Relaxed structures from a DFT study of interstitial H in amorphous In-Zn oxide (In:Zn = 1:5)

They can include metastable forms and reference structures, such as a clean host or a free molecule. Learned potentials proposed many of the starting structures, and made any amorphous part.

A periodic cell (HIn12O78Zn60, charge +1), relaxed in HSE06:
151
Lattice="12.2896 0 0 0 12.2896 0 0 0 12.2896" pbc="T T T"
Zn 5.791 0.11 0.119
Zn 9.526 5.152 0.055
O 3.885 0.483 0.191
Zn 6.863 3.302 0.287
O 0.806 7.969 0.302
O 0.399 1.528 0.575
Zn 11.22 8.82 0.581
O 7.135 1.351 0.665
O 10.563 6.908 0.672
O 9.209 9.567 0.678
O 9.968 0.562 0.911
Zn 2.506 4.993 0.92
O 6.561 7.271 0.96
O 6.498 10.748 0.99
H 0 4.869 1.18
Zn 4.624 7.706 1.239
O 3.035 3.173 1.335
Zn 2.842 11.607 1.295
Zn 7.592 8.876 1.386
O 6.053 4.356 1.629
O 0.676 5.29 1.734
O 11.709 10.492 1.657
Zn 9.834 11.045 1.752
Zn 11.21 1.583 1.949
O 8.83 5.255 2.036
O 3.251 6.491 1.998
Zn 1.443 7.314 1.957
Zn 1.543 2.162 2.12
Zn 8.181 0.824 2.188
Zn 6.996 5.877 2.305
Zn 4.7 3.389 2.471
Zn 10.161 6.776 2.535
O 4.781 9.028 2.684
Zn 6.143 10.511 2.855
O 0.375 0.793 3.111
O 11.014 3.131 3.053
O 2.872 11.209 3.111
O 7.446 9.03 3.314
O 1.303 8.603 3.369
Zn 12.017 9.771 3.448
O 9.069 11.707 3.397
Zn 3.113 9.299 3.518
O 4.651 1.821 3.609
O 8.185 2.123 3.611
Zn 0.143 4.752 3.627
In 9.254 3.999 3.679
O 10.486 8.52 3.656
O 1.417 3.143 3.828
Zn 3.419 6.013 3.941
O 10.714 5.694 4.068
Zn 5.71 8.096 4.102
Zn 9.04 9.815 4.071
Zn 4.18 12.282 4.132
Zn 1.384 11.961 4.248
O 4.395 4.418 4.253
O 6.014 11.753 4.299
O 6.807 6.439 4.41
Zn 6.493 1.515 4.527
Zn 12.12 2.206 4.481
O 1.565 5.748 4.641
Zn 9.289 0.798 4.818
In 3.153 2.737 4.895
O 3.633 7.785 4.912
Zn 1.66 7.661 5.061
Zn 10.919 7.351 5.203
O 0.092 10.771 5.186
O 2.766 0.626 5.34
In 6.137 4.703 5.459
O 10.887 1.484 5.74
O 8.327 4.099 5.676
O 5.992 9.031 5.878
In 7.722 7.812 6.006
O 8.632 9.773 5.958
O 7.826 0.659 6.069
O 5.919 2.671 6.066
In 6.761 11.069 6.21
O 11.568 4.196 6.284
O 0.213 7.578 6.305
Zn 11.726 12.178 6.405
Zn 9.836 5.063 6.512
O 9.539 6.987 6.541
O 2.274 3.456 6.63
In 0.984 5.26 6.596
Zn 4.225 8.7 6.635
Zn 0.566 9.482 6.62
O 2.577 9.805 6.715
O 5.122 5.62 6.994
Zn 2.756 11.791 6.977
O 4.88 11.846 7.101
In 7.805 2.466 7.233
Zn 5.065 1.439 7.378
Zn 11.133 2.709 7.447
O 1.031 0.565 7.577
Zn 3.696 4.546 7.604
Zn 9.381 10.239 7.688
O 10.625 11.665 7.921
O 7.366 7.34 8.076
O 2.205 5.684 8.16
O 7.457 10.656 8.219
In 1.987 2.259 8.41
O 9.52 2.324 8.476
O 4.058 2.755 8.468
O 9.953 5.042 8.549
Zn 6.24 5.809 8.539
O 0.398 9.868 8.514
O 4.756 9.035 8.602
O 6.605 1.414 8.682
O 7.099 4.066 8.667
Zn 2.348 9.585 8.701
In 9.266 6.942 8.889
Zn 6.708 8.983 8.87
Zn 4.741 11.033 8.895
O 0.144 3.191 8.981
Zn 0.176 11.721 8.969
O 2.849 11.465 9.13
O 9.781 8.91 9.164
Zn 10.02 0.637 9.261
Zn 7.147 12.099 9.507
Zn 5.762 2.902 9.558
Zn 11.583 4.891 9.557
Zn 11.748 8.729 9.708
Zn 8.704 4.023 9.78
Zn 1.765 6.398 9.855
O 12.054 6.786 9.933
O 2.358 8.23 10.017
Zn 4.274 7.918 10.162
O 5.472 6.39 10.291
O 11.732 0.569 10.42
O 2.196 1.899 10.545
O 5.617 11.493 10.577
O 8.793 12.09 10.564
O 8.623 6.034 10.75
O 7.256 8.931 10.787
Zn 2.808 12.264 10.841
In 9.118 10.002 10.927
In 0.207 2.513 11.047
Zn 4.419 5.02 11.081
O 11.26 9.996 11.201
O 5.207 3.294 11.335
O 2.587 5.329 11.313
Zn 7.087 6.989 11.376
O 11.57 4.402 11.536
O 8.628 3.31 11.609
Zn 5.742 9.869 11.702
Zn 8.81 1.355 11.82
Zn 2.155 9.089 11.77
Zn 3.563 2.37 11.931
Zn 12.092 6.394 11.873
O 4.159 8.786 11.972
O 1.786 11.017 12.07
In 12.075 11.738 12.23

A periodic cell (HIn12O78Zn60, charge +1), relaxed in r2SCAN:
151
Lattice="12.2896 0 0 0 12.2896 0 0 0 12.2896" pbc="T T T"
Zn 5.775 0.169 0.104
Zn 9.358 5.212 0.085
O 3.877 0.532 0.156
Zn 6.844 3.293 0.215
O 0.781 8.062 0.345
H 11.771 4.036 0.478
O 0.409 1.435 0.581
O 10.432 6.899 0.645
Zn 11.204 8.799 0.585
O 7.122 1.397 0.681
O 9.224 9.579 0.67
O 9.919 0.589 0.932
Zn 2.41 5.008 0.976
O 6.569 7.335 0.953
O 6.544 10.813 0.975
Zn 4.623 7.764 1.231
O 2.986 3.163 1.301
O 5.786 4.574 1.265
Zn 2.853 11.665 1.273
Zn 7.622 8.901 1.401
O 0.638 5.524 1.587
O 11.689 10.504 1.673
Zn 9.817 11.064 1.746
Zn 11.208 1.535 1.975
O 8.688 5.232 2.045
O 3.305 6.55 1.983
Zn 1.427 7.323 2.003
Zn 1.544 2.118 2.117
Zn 8.175 0.829 2.182
Zn 6.881 5.898 2.275
Zn 4.676 3.435 2.363
Zn 10.13 6.782 2.514
O 4.797 9.111 2.672
Zn 6.178 10.57 2.836
O 11.017 3.164 2.982
O 2.848 11.273 3.09
O 0.343 0.833 3.184
Zn 0.152 4.815 3.345
O 7.451 9.052 3.327
O 1.323 8.668 3.385
Zn 12.019 9.797 3.449
O 9.059 11.715 3.406
O 4.679 1.859 3.504
Zn 3.113 9.353 3.458
O 8.177 2.142 3.604
In 9.252 4.01 3.685
O 10.497 8.517 3.651
O 1.419 3.204 3.77
Zn 3.449 6.055 3.884
O 10.708 5.696 4.019
Zn 4.193 0.026 4.077
Zn 5.688 8.135 4.092
Zn 9.069 9.822 4.068
O 4.431 4.45 4.17
O 6.02 11.793 4.291
Zn 1.377 11.986 4.278
O 6.749 6.442 4.401
Zn 6.485 1.546 4.497
Zn 12.106 2.343 4.505
O 1.562 5.807 4.513
Zn 9.295 0.803 4.808
In 3.182 2.768 4.833
O 3.668 7.798 4.905
Zn 1.697 7.713 5.054
Zn 10.931 7.333 5.177
O 0.094 10.755 5.202
O 2.805 0.651 5.328
In 6.071 4.74 5.525
O 10.877 1.502 5.728
O 8.296 4.116 5.698
O 6 9.05 5.878
O 5.856 2.673 6.036
In 7.727 7.809 5.98
O 8.659 9.77 5.957
O 7.831 0.677 6.056
O 11.543 4.133 6.24
In 6.781 11.081 6.209
O 0.231 7.524 6.29
In 0.97 5.253 6.42
Zn 11.713 12.184 6.374
Zn 9.833 5.038 6.519
O 9.55 6.965 6.521
O 2.258 3.48 6.563
Zn 4.237 8.709 6.633
Zn 0.541 9.453 6.634
O 2.561 9.774 6.713
Zn 2.763 11.764 6.955
O 4.992 5.619 7.091
O 4.876 11.818 7.099
In 7.777 2.476 7.218
Zn 5.016 1.423 7.354
Zn 11.08 2.679 7.443
O 1.022 0.503 7.547
Zn 3.552 4.566 7.708
Zn 9.416 10.187 7.693
O 10.633 11.642 7.903
O 7.338 7.308 8.057
O 7.491 10.654 8.229
In 1.953 2.231 8.348
O 1.818 5.429 8.334
O 4.02 2.746 8.433
O 9.491 2.316 8.502
O 0.388 9.75 8.544
O 7.135 4.092 8.643
O 10.104 5.047 8.555
Zn 6.183 5.801 8.614
O 4.757 9.002 8.605
O 6.564 1.425 8.65
Zn 2.357 9.515 8.707
Zn 6.714 8.977 8.844
In 9.256 6.906 8.867
Zn 4.742 11.007 8.894
Zn 0.178 11.62 8.944
O 0.08 3.114 8.989
O 2.833 11.409 9.107
Zn 10.006 0.607 9.24
Zn 11.969 5.023 9.158
O 9.836 8.86 9.158
Zn 5.735 2.954 9.508
Zn 7.133 12.124 9.49
Zn 8.788 4.004 9.741
Zn 11.81 8.585 9.805
O 2.393 8.163 10.031
Zn 1.902 6.302 10.082
O 12.142 6.655 10.188
Zn 4.316 7.872 10.196
O 11.717 0.462 10.387
O 5.515 6.369 10.393
O 2.188 1.853 10.487
O 5.601 11.521 10.566
O 8.775 12.11 10.565
O 8.596 6.015 10.714
O 7.267 8.964 10.762
Zn 2.867 12.241 10.806
In 9.142 10.006 10.897
In 0.192 2.36 10.997
O 11.277 9.953 11.188
O 5.231 3.203 11.297
O 2.84 5.274 11.407
Zn 7.127 7.051 11.373
O 8.625 3.337 11.596
Zn 4.747 5.083 11.663
Zn 5.77 9.91 11.705
Zn 8.808 1.38 11.811
Zn 3.515 2.44 11.847
O 11.556 4.135 11.823
Zn 2.174 9.074 11.786
O 4.184 8.834 11.958
O 1.836 11.006 12.045
Zn 12.131 6.271 12.15
In 12.119 11.666 12.223

A periodic cell (HIn12O78Zn60, charge +1), relaxed in HSE06:
151
Lattice="12.2896 0 0 0 12.2896 0 0 0 12.2896" pbc="T T T"
Zn 5.778 0.161 0.114
Zn 9.322 5.241 0.105
O 3.879 0.523 0.167
Zn 6.832 3.285 0.211
H 11.864 4.07 0.416
O 0.771 8.066 0.352
O 0.415 1.408 0.563
Zn 11.191 8.806 0.587
O 7.119 1.396 0.682
O 10.429 6.896 0.657
O 9.216 9.597 0.664
O 9.895 0.616 0.951
Zn 2.413 5.015 0.961
O 6.57 7.341 0.957
O 6.511 10.799 0.984
Zn 4.623 7.773 1.241
O 2.988 3.168 1.292
O 5.788 4.563 1.269
Zn 2.867 11.631 1.269
Zn 7.606 8.926 1.398
O 0.635 5.508 1.575
O 11.689 10.516 1.666
Zn 9.823 11.082 1.738
Zn 11.227 1.541 1.953
O 3.305 6.545 1.99
Zn 1.431 7.31 1.995
Zn 1.549 2.123 2.102
O 8.686 5.233 2.073
Zn 8.201 0.866 2.186
Zn 6.879 5.891 2.26
Zn 4.663 3.447 2.374
Zn 10.12 6.782 2.53
O 4.796 9.097 2.691
Zn 6.17 10.56 2.854
O 11.009 3.15 2.992
O 2.872 11.263 3.092
O 0.367 0.828 3.159
Zn 0.152 4.81 3.342
O 7.451 9.055 3.326
O 1.327 8.658 3.376
Zn 12.022 9.782 3.443
O 9.074 11.713 3.409
O 4.669 1.875 3.525
Zn 3.118 9.345 3.492
O 8.179 2.155 3.617
In 9.264 4.012 3.7
O 10.493 8.519 3.654
O 1.42 3.199 3.762
Zn 3.444 6.051 3.893
O 10.711 5.687 4.022
Zn 4.192 0.043 4.086
Zn 5.7 8.135 4.106
Zn 9.06 9.826 4.076
O 4.431 4.449 4.188
O 6.019 11.799 4.3
Zn 1.393 11.982 4.262
O 6.753 6.445 4.433
Zn 6.489 1.549 4.508
Zn 12.113 2.31 4.474
O 1.561 5.785 4.532
Zn 9.289 0.805 4.814
In 3.166 2.773 4.828
O 3.659 7.795 4.915
Zn 1.685 7.689 5.035
Zn 10.918 7.324 5.183
O 0.11 10.76 5.193
O 2.8 0.66 5.331
In 6.077 4.737 5.526
O 10.894 1.495 5.72
O 8.301 4.115 5.699
O 6.003 9.056 5.887
O 5.884 2.683 6.043
In 7.72 7.813 5.996
O 8.645 9.764 5.962
O 7.831 0.676 6.066
In 6.778 11.086 6.21
O 11.53 4.168 6.285
O 0.229 7.53 6.277
In 0.966 5.244 6.432
Zn 11.725 12.179 6.372
Zn 9.813 5.052 6.545
O 9.535 6.976 6.529
O 2.252 3.469 6.555
Zn 4.237 8.714 6.634
Zn 0.551 9.449 6.628
O 2.564 9.776 6.716
Zn 2.765 11.762 6.954
O 5.012 5.6 7.087
O 4.879 11.822 7.096
In 7.782 2.475 7.224
Zn 5.035 1.427 7.343
Zn 11.089 2.673 7.431
O 1.031 0.513 7.553
Zn 3.557 4.559 7.687
Zn 9.406 10.192 7.694
O 10.639 11.637 7.895
O 7.341 7.316 8.064
O 7.482 10.662 8.221
In 1.955 2.238 8.341
O 1.848 5.431 8.305
O 4.011 2.735 8.416
O 9.496 2.312 8.487
O 0.384 9.748 8.538
O 6.572 1.426 8.646
O 7.13 4.085 8.648
O 10.069 5.065 8.582
Zn 6.192 5.801 8.608
O 4.76 9.006 8.61
Zn 2.349 9.521 8.707
Zn 6.714 8.987 8.845
In 9.237 6.917 8.887
Zn 4.734 11.006 8.885
Zn 0.183 11.62 8.932
O 0.092 3.106 8.989
O 2.832 11.406 9.112
Zn 10.012 0.601 9.231
Zn 11.915 4.993 9.208
O 9.821 8.861 9.171
Zn 5.721 2.944 9.492
Zn 7.131 12.123 9.491
Zn 8.768 4.011 9.753
Zn 11.799 8.588 9.795
Zn 1.893 6.299 10.045
O 2.39 8.16 10.022
O 12.143 6.65 10.18
Zn 4.309 7.876 10.194
O 11.724 0.446 10.392
O 5.51 6.373 10.382
O 2.2 1.847 10.475
O 5.595 11.528 10.561
O 8.78 12.111 10.558
O 8.58 6.039 10.729
O 7.269 8.984 10.762
Zn 2.873 12.237 10.81
In 9.141 10.016 10.902
In 0.215 2.328 10.984
O 11.268 9.952 11.19
O 5.227 3.202 11.284
O 2.836 5.3 11.399
Zn 7.102 7.075 11.369
O 8.625 3.352 11.607
Zn 4.734 5.073 11.625
Zn 5.757 9.917 11.695
Zn 8.797 1.384 11.815
O 11.622 4.107 11.768
Zn 2.171 9.052 11.778
Zn 3.523 2.424 11.852
O 4.182 8.827 11.959
O 1.844 10.99 12.043
Zn 12.126 6.292 12.149
In 12.142 11.643 12.213

A periodic cell (HIn12O78Zn60, charge +1), relaxed in r2SCAN:
151
Lattice="12.2896 0 0 0 12.2896 0 0 0 12.2896" pbc="T T T"
Zn 9.545 5.134 0
Zn 5.702 0.095 0.196
O 3.821 0.511 0.28
Zn 6.832 3.322 0.286
O 0.775 8.095 0.358
O 0.224 1.643 0.59
O 10.472 6.953 0.612
Zn 11.23 8.824 0.552
O 7.053 1.359 0.686
O 9.276 9.605 0.706
O 9.886 0.634 0.874
Zn 2.449 5.033 0.925
O 6.634 7.276 0.937
O 6.568 10.765 1.016
Zn 4.681 7.666 1.204
O 3.014 3.214 1.33
Zn 7.679 8.851 1.414
Zn 2.688 11.745 1.488
Zn 10.918 2.003 1.647
O 6.015 4.386 1.613
O 0.678 5.525 1.601
O 11.739 10.721 1.742
Zn 9.83 11.124 1.749
Zn 1.485 2.226 2.013
O 8.824 5.221 1.975
O 3.324 6.509 1.981
Zn 1.457 7.325 1.973
Zn 8.078 0.783 2.196
Zn 7.004 5.876 2.285
H 0.366 12.1 2.34
Zn 4.689 3.378 2.449
Zn 10.175 6.765 2.469
O 1.108 0.355 2.689
O 4.889 8.944 2.674
Zn 6.168 10.469 2.872
O 10.993 3.147 3.076
O 3.115 11.084 3.236
Zn 0.16 4.865 3.339
O 7.519 8.993 3.343
O 1.356 8.631 3.389
Zn 12.058 9.748 3.424
O 9.064 11.732 3.404
Zn 3.218 9.2 3.519
O 4.668 1.81 3.585
O 8.181 2.128 3.595
O 10.529 8.537 3.63
In 9.187 4.037 3.67
O 1.325 3.014 3.78
Zn 3.42 5.999 3.887
O 10.707 5.703 4.02
Zn 5.76 8.029 4.101
Zn 9.096 9.841 4.069
O 4.367 4.397 4.245
Zn 4.296 12.273 4.189
O 6.131 11.755 4.296
O 6.842 6.386 4.39
Zn 1.604 11.803 4.391
Zn 6.511 1.534 4.526
O 1.539 5.7 4.569
Zn 12.011 2.647 4.743
Zn 9.302 0.817 4.806
In 3.122 2.72 4.855
O 3.647 7.732 4.937
Zn 1.673 7.625 5.041
Zn 10.939 7.351 5.155
O 0.14 10.785 5.177
O 2.859 0.627 5.402
In 6.104 4.691 5.469
O 10.891 1.482 5.729
O 8.323 4.09 5.685
O 6.005 9.02 5.865
In 7.758 7.817 5.98
O 8.684 9.78 5.962
O 7.865 0.669 6.088
O 5.905 2.651 6.069
O 11.569 4.1 6.196
In 6.808 11.064 6.229
O 0.222 7.544 6.288
Zn 11.761 12.199 6.387
Zn 9.842 5.049 6.475
O 9.579 6.975 6.512
O 2.247 3.46 6.602
In 0.97 5.265 6.556
Zn 4.239 8.682 6.639
Zn 0.586 9.456 6.622
O 2.589 9.803 6.742
O 5.091 5.636 7.003
Zn 2.793 11.785 7.045
O 4.908 11.82 7.14
In 7.797 2.462 7.245
Zn 5.043 1.427 7.386
Zn 11.101 2.729 7.528
O 1.049 0.537 7.574
Zn 3.657 4.568 7.616
Zn 9.429 10.216 7.702
O 10.645 11.671 7.9
O 7.375 7.33 8.053
O 2.158 5.705 8.165
O 7.495 10.637 8.245
In 1.993 2.249 8.41
O 9.504 2.321 8.527
O 4.057 2.772 8.461
O 10.004 5.02 8.487
Zn 6.23 5.811 8.54
O 0.386 9.817 8.523
O 4.763 9.016 8.604
O 6.585 1.409 8.701
O 7.101 4.07 8.651
Zn 2.347 9.56 8.726
O 0.158 3.241 8.936
In 9.288 6.928 8.857
Zn 6.714 8.964 8.869
Zn 4.74 11.005 8.94
Zn 0.178 11.68 8.956
O 9.829 8.891 9.167
O 2.844 11.451 9.178
Zn 10 0.609 9.254
Zn 7.109 12.083 9.517
Zn 5.763 2.917 9.567
Zn 11.595 4.958 9.581
Zn 8.72 4.014 9.767
Zn 11.798 8.671 9.788
Zn 1.747 6.403 9.899
O 12.077 6.767 10.132
O 2.358 8.24 10.071
Zn 4.275 7.915 10.185
O 5.483 6.391 10.299
O 11.732 0.583 10.366
O 2.167 1.885 10.566
O 5.594 11.492 10.624
O 8.773 12.073 10.553
O 8.62 5.988 10.687
O 7.267 8.918 10.789
In 9.121 9.985 10.921
Zn 2.827 12.237 10.909
In 0.166 2.545 10.995
Zn 4.412 5.031 11.097
O 11.266 10.029 11.195
O 5.189 3.294 11.335
O 2.574 5.292 11.293
Zn 7.122 6.965 11.362
O 11.392 4.332 11.469
O 8.556 3.284 11.588
Zn 8.678 1.335 11.768
Zn 2.173 9.137 11.836
Zn 5.781 9.863 11.751
Zn 3.543 2.386 11.93
O 4.186 8.796 11.981
O 1.77 11.066 12.149
Zn 12.148 6.196 12.162
In 12.053 11.777 12.168

A periodic cell (HIn12O78Zn60, charge +1), relaxed in HSE06:
151
Lattice="12.2896 0 0 0 12.2896 0 0 0 12.2896" pbc="T T T"
Zn 9.533 5.131 0.002
Zn 5.705 0.086 0.194
O 3.826 0.516 0.273
Zn 6.804 3.314 0.277
O 0.765 8.103 0.362
Zn 11.211 8.809 0.538
O 0.216 1.621 0.583
O 10.466 6.936 0.62
O 7.03 1.365 0.685
O 9.282 9.628 0.7
O 9.812 0.694 0.928
Zn 2.45 5.038 0.924
O 6.643 7.284 0.936
O 6.542 10.749 1.017
Zn 4.689 7.677 1.211
O 3.01 3.217 1.329
Zn 7.669 8.883 1.406
Zn 2.712 11.738 1.484
Zn 10.929 2.032 1.628
O 5.999 4.386 1.608
O 0.68 5.527 1.6
O 11.751 10.769 1.738
Zn 9.845 11.158 1.738
Zn 1.487 2.223 2.01
O 8.819 5.212 2.001
O 3.327 6.511 1.985
Zn 1.464 7.326 1.964
Zn 8.107 0.836 2.193
Zn 7.001 5.868 2.265
H 0.396 12.105 2.319
Zn 4.679 3.386 2.465
Zn 10.16 6.763 2.48
O 1.15 0.343 2.659
O 4.893 8.933 2.689
Zn 6.165 10.466 2.883
O 10.985 3.156 3.081
O 3.144 11.082 3.238
Zn 0.153 4.868 3.332
O 7.521 8.995 3.337
O 1.363 8.636 3.377
Zn 12.064 9.753 3.413
O 9.077 11.726 3.408
Zn 3.228 9.2 3.537
O 4.66 1.822 3.611
O 8.179 2.144 3.612
O 10.534 8.547 3.622
In 9.192 4.041 3.687
O 1.318 3 3.781
Zn 3.423 5.998 3.89
O 10.705 5.704 4.027
Zn 5.781 8.035 4.109
Zn 9.089 9.845 4.071
Zn 4.299 12.284 4.206
O 4.363 4.395 4.267
O 6.131 11.756 4.309
O 6.843 6.387 4.423
Zn 1.624 11.804 4.373
Zn 6.515 1.534 4.541
O 1.538 5.69 4.569
Zn 11.995 2.658 4.745
Zn 9.294 0.811 4.809
In 3.105 2.719 4.852
O 3.641 7.728 4.945
Zn 1.667 7.614 5.016
Zn 10.93 7.357 5.154
O 0.159 10.794 5.17
O 2.853 0.633 5.409
In 6.101 4.694 5.479
O 10.895 1.473 5.729
O 8.328 4.093 5.687
O 6.015 9.021 5.873
In 7.757 7.818 5.994
O 8.676 9.77 5.966
O 7.862 0.669 6.098
O 5.928 2.664 6.078
O 11.566 4.108 6.206
In 6.81 11.065 6.229
O 0.226 7.549 6.269
Zn 11.77 12.198 6.386
Zn 9.836 5.058 6.488
In 0.969 5.255 6.54
O 9.573 6.983 6.515
O 2.235 3.448 6.594
Zn 4.244 8.685 6.638
Zn 0.597 9.454 6.618
O 2.593 9.8 6.747
O 5.091 5.613 7.015
Zn 2.796 11.779 7.047
O 4.914 11.822 7.134
In 7.798 2.46 7.25
Zn 5.059 1.428 7.377
Zn 11.102 2.724 7.524
O 1.054 0.54 7.584
Zn 3.642 4.557 7.603
Zn 9.425 10.214 7.703
O 10.65 11.665 7.898
O 7.383 7.329 8.056
O 2.129 5.675 8.155
O 7.493 10.642 8.237
In 1.983 2.251 8.408
O 4.036 2.755 8.446
O 9.501 2.315 8.517
O 9.999 5.034 8.498
Zn 6.237 5.811 8.539
O 0.383 9.808 8.521
O 7.097 4.065 8.649
O 4.776 9.015 8.605
O 6.59 1.41 8.699
Zn 2.34 9.565 8.728
O 0.152 3.217 8.945
In 9.281 6.93 8.866
Zn 6.725 8.968 8.868
Zn 4.738 10.999 8.927
Zn 0.176 11.674 8.946
Zn 10.004 0.602 9.249
O 9.821 8.884 9.178
O 2.848 11.446 9.178
Zn 5.746 2.913 9.547
Zn 7.11 12.082 9.515
Zn 11.581 4.94 9.599
Zn 8.706 4.023 9.767
Zn 11.794 8.658 9.782
Zn 1.746 6.396 9.887
O 12.079 6.75 10.14
O 2.362 8.231 10.057
Zn 4.277 7.918 10.178
O 5.487 6.394 10.295
O 11.735 0.559 10.383
O 2.158 1.884 10.561
O 5.592 11.492 10.613
O 8.776 12.076 10.553
O 8.618 6 10.687
O 7.281 8.934 10.788
In 9.128 9.995 10.923
Zn 2.842 12.241 10.904
In 0.164 2.519 10.991
Zn 4.42 5.041 11.099
O 11.265 10.021 11.194
O 5.174 3.296 11.314
O 2.587 5.309 11.297
Zn 7.12 6.984 11.356
O 11.399 4.296 11.476
O 8.541 3.298 11.589
Zn 5.776 9.865 11.736
Zn 8.652 1.344 11.771
Zn 2.178 9.112 11.827
Zn 3.538 2.388 11.93
O 4.19 8.784 11.975
O 1.798 11.049 12.138
Zn 12.141 6.188 12.168
In 12.104 11.741 12.154

A periodic cell (HIn12O78Zn60, charge -1), relaxed in r2SCAN:
151
Lattice="12.2896 0 0 0 12.2896 0 0 0 12.2896" pbc="T T T"
O 3.908 0.623 0.002
Zn 9.563 5.115 0.018
Zn 5.765 0.07 0.172
Zn 6.836 3.316 0.279
O 0.84 8.03 0.324
O 0.386 1.502 0.596
O 10.516 6.912 0.612
Zn 11.287 8.793 0.556
O 7.09 1.368 0.67
O 9.318 9.525 0.688
O 9.896 0.61 0.943
O 6.77 10.713 0.869
Zn 2.441 5.013 0.977
O 6.613 7.3 0.954
Zn 4.665 7.707 1.23
O 3.002 3.182 1.325
Zn 3.169 11.615 1.294
Zn 7.667 8.896 1.402
O 6.011 4.403 1.593
O 0.684 5.524 1.64
O 11.729 10.524 1.669
Zn 9.85 11.068 1.727
Zn 11.172 1.59 1.972
O 8.809 5.247 1.992
O 3.334 6.516 1.993
Zn 1.443 7.317 2.005
H 4.79 11.757 1.985
Zn 1.51 2.154 2.123
Zn 8.16 0.83 2.178
Zn 6.992 5.894 2.298
Zn 4.673 3.41 2.436
Zn 10.187 6.775 2.47
O 4.766 9.07 2.65
Zn 6.066 10.63 2.708
O 11.005 3.178 3.029
O 2.678 11.197 3.134
O 0.277 0.87 3.2
O 7.408 9.126 3.309
Zn 0.164 4.835 3.392
O 1.285 8.611 3.412
Zn 12.026 9.8 3.443
O 9.088 11.732 3.392
Zn 3.089 9.334 3.484
O 4.641 1.848 3.576
O 8.162 2.135 3.612
O 10.477 8.546 3.635
In 9.237 4.023 3.657
O 1.416 3.205 3.786
Zn 3.423 6.045 3.916
Zn 4.145 12.268 3.945
O 10.715 5.729 4.027
Zn 9.041 9.85 4.049
Zn 5.719 8.171 4.066
O 4.391 4.441 4.238
O 6.007 11.778 4.317
Zn 1.31 12.001 4.267
O 6.8 6.469 4.377
Zn 6.463 1.5 4.509
Zn 12.088 2.369 4.532
O 1.56 5.777 4.608
Zn 9.298 0.816 4.801
In 3.147 2.742 4.873
O 3.645 7.812 4.905
Zn 1.677 7.684 5.09
Zn 10.936 7.373 5.157
O 0.033 10.772 5.217
O 2.788 0.631 5.302
In 6.124 4.719 5.447
O 8.313 4.127 5.672
O 10.857 1.531 5.76
O 5.994 9.038 5.877
O 8.66 9.782 5.95
In 7.736 7.82 5.968
O 7.857 0.666 6.078
O 5.903 2.666 6.055
O 11.556 4.159 6.217
In 6.764 11.08 6.192
O 0.2 7.566 6.317
Zn 11.705 12.219 6.395
Zn 9.853 5.076 6.471
O 9.563 6.998 6.513
O 2.257 3.474 6.613
In 0.961 5.272 6.556
Zn 4.222 8.713 6.62
Zn 0.528 9.486 6.628
O 2.557 9.803 6.719
Zn 2.763 11.795 6.93
O 5.097 5.634 7
O 4.869 11.842 7.122
In 7.797 2.469 7.224
Zn 5.034 1.44 7.367
Zn 11.095 2.736 7.463
O 1.023 0.541 7.554
Zn 3.664 4.569 7.623
Zn 9.409 10.23 7.686
O 10.63 11.676 7.928
O 7.367 7.341 8.045
O 2.158 5.689 8.181
O 7.485 10.663 8.207
In 1.953 2.268 8.388
O 9.5 2.33 8.517
O 4.05 2.768 8.458
O 9.981 5.045 8.502
Zn 6.239 5.815 8.535
O 0.384 9.818 8.534
O 7.104 4.076 8.642
O 4.765 9.039 8.576
O 6.582 1.417 8.683
Zn 2.341 9.566 8.7
Zn 6.72 8.993 8.843
O 0.104 3.203 8.945
In 9.276 6.949 8.872
Zn 4.727 11.04 8.912
Zn 0.183 11.682 8.966
O 2.819 11.459 9.114
O 9.84 8.909 9.159
Zn 10.034 0.64 9.281
Zn 7.15 12.102 9.501
Zn 5.758 2.923 9.553
Zn 11.592 4.928 9.57
Zn 8.723 4.018 9.761
Zn 11.809 8.655 9.793
Zn 1.753 6.389 9.916
O 2.383 8.228 10.035
O 12.083 6.745 10.118
Zn 4.3 7.933 10.147
O 5.509 6.418 10.29
O 11.751 0.533 10.42
O 2.139 1.943 10.512
O 5.642 11.457 10.565
O 8.795 12.092 10.565
O 8.623 5.995 10.706
O 7.322 8.898 10.736
Zn 2.818 0.01 10.802
In 9.169 10.004 10.938
In 0.142 2.497 11.048
Zn 4.437 5.097 11.135
O 11.329 10.02 11.19
O 5.211 3.359 11.312
O 2.595 5.308 11.335
Zn 7.14 6.984 11.386
O 11.423 4.315 11.469
O 8.577 3.298 11.584
Zn 5.836 9.845 11.685
Zn 8.767 1.357 11.811
Zn 2.212 9.098 11.813
Zn 3.519 2.48 11.865
O 4.234 8.795 11.953
O 1.932 11.028 12.128
Zn 12.186 6.153 12.171
In 12.214 11.711 12.257
